Relaxed structures: P63/mmc WS2(0001) on Pmmm KAuO2(001)

8 cells of WS2(0001) on 6 of KAuO2(001), with [11-20] along [100]; the film is strained by −3.8% and −4.5% in the plane and +2.7% along its normal. The learned potential PET-MAD placed the film on the substrate, for up to three pairs of terminations. DFT then relaxed up to 6 Å on each side of the interface, with the rest of the substrate held and the rest of the film rigid, and the same atoms of each slab alone.

The strained slab of P63/mmc WS2(0001) alone (64 S and 32 W atoms), relaxed in r2SCAN+rVV10:
96
Lattice="-6.0499 0 0 3.025 -10.5583 0 0 0 35.84" pbc="T T F"
S -3.023 -9.856 6.831
S 0.003 -9.855 6.831
S -1.51 -7.216 6.831
S 1.515 -7.216 6.832
S -3.023 -4.577 6.831
S 0.003 -4.577 6.831
S -4.535 -1.937 6.831
S -1.51 -1.937 6.831
W -1.512 -8.975 8.441
W 1.512 -8.975 8.441
W -3.025 -6.335 8.441
W 0 -6.335 8.441
W -4.538 -3.696 8.441
W -1.513 -3.696 8.441
W -3.025 -1.056 8.441
W 0 -1.056 8.441
S -3.024 -9.857 10.05
S -3.025 -4.578 10.05
S -4.537 -1.938 10.05
S -1.512 -1.938 10.05
S 0.001 -9.857 10.05
S -1.512 -7.218 10.05
S 1.513 -7.217 10.05
S 0 -4.578 10.05
S -1.496 -8.945 13.121
S 1.529 -8.945 13.121
S -3.008 -6.305 13.121
S 0.017 -6.305 13.121
S -4.521 -3.666 13.121
S -1.496 -3.666 13.121
S -3.008 -1.026 13.121
S 0.017 -1.026 13.121
W -3.009 -9.827 14.728
W 0.016 -9.827 14.728
W -1.496 -7.187 14.728
W 1.529 -7.187 14.728
W -3.009 -4.548 14.728
W 0.016 -4.548 14.728
W -4.521 -1.908 14.728
W -1.496 -1.908 14.728
S -1.496 -8.944 16.336
S 1.529 -8.944 16.336
S -3.009 -6.305 16.336
S 0.016 -6.305 16.336
S -4.521 -3.665 16.336
S -1.496 -3.665 16.336
S -3.009 -1.025 16.336
S 0.016 -1.025 16.336
S -3.006 -9.826 19.502
S 0.019 -9.826 19.502
S -1.493 -7.186 19.502
S 1.532 -7.186 19.502
S -3.006 -4.546 19.502
S 0.019 -4.546 19.502
S -4.518 -1.907 19.502
S -1.493 -1.907 19.502
W -1.494 -8.943 21.108
W 1.531 -8.943 21.108
W -3.006 -6.303 21.108
W 0.018 -6.303 21.108
W -4.519 -3.664 21.108
W -1.494 -3.664 21.108
W -3.006 -1.024 21.108
W 0.018 -1.024 21.108
S -3.005 -9.825 22.714
S 0.02 -9.825 22.714
S -1.492 -7.186 22.714
S 1.533 -7.186 22.714
S -3.005 -4.546 22.714
S 0.02 -4.546 22.714
S -4.517 -1.907 22.714
S -1.492 -1.907 22.714
S -1.484 -8.923 25.789
S 1.541 -8.923 25.789
S -2.996 -6.284 25.789
S 0.029 -6.284 25.789
S -4.509 -3.644 25.789
S -1.484 -3.644 25.789
S -2.996 -1.004 25.789
S 0.029 -1.004 25.789
W -2.997 -9.807 27.399
W 0.028 -9.807 27.399
W -1.484 -7.167 27.399
W 1.541 -7.167 27.399
W -2.997 -4.528 27.399
W 0.028 -4.528 27.399
W -4.509 -1.888 27.399
W -1.484 -1.888 27.399
S -1.483 -8.924 29.009
S 1.542 -8.924 29.009
S -2.995 -6.285 29.009
S 0.03 -6.285 29.009
S -4.508 -3.645 29.009
S -1.483 -3.645 29.009
S -2.995 -1.006 29.009
S 0.029 -1.006 29.009
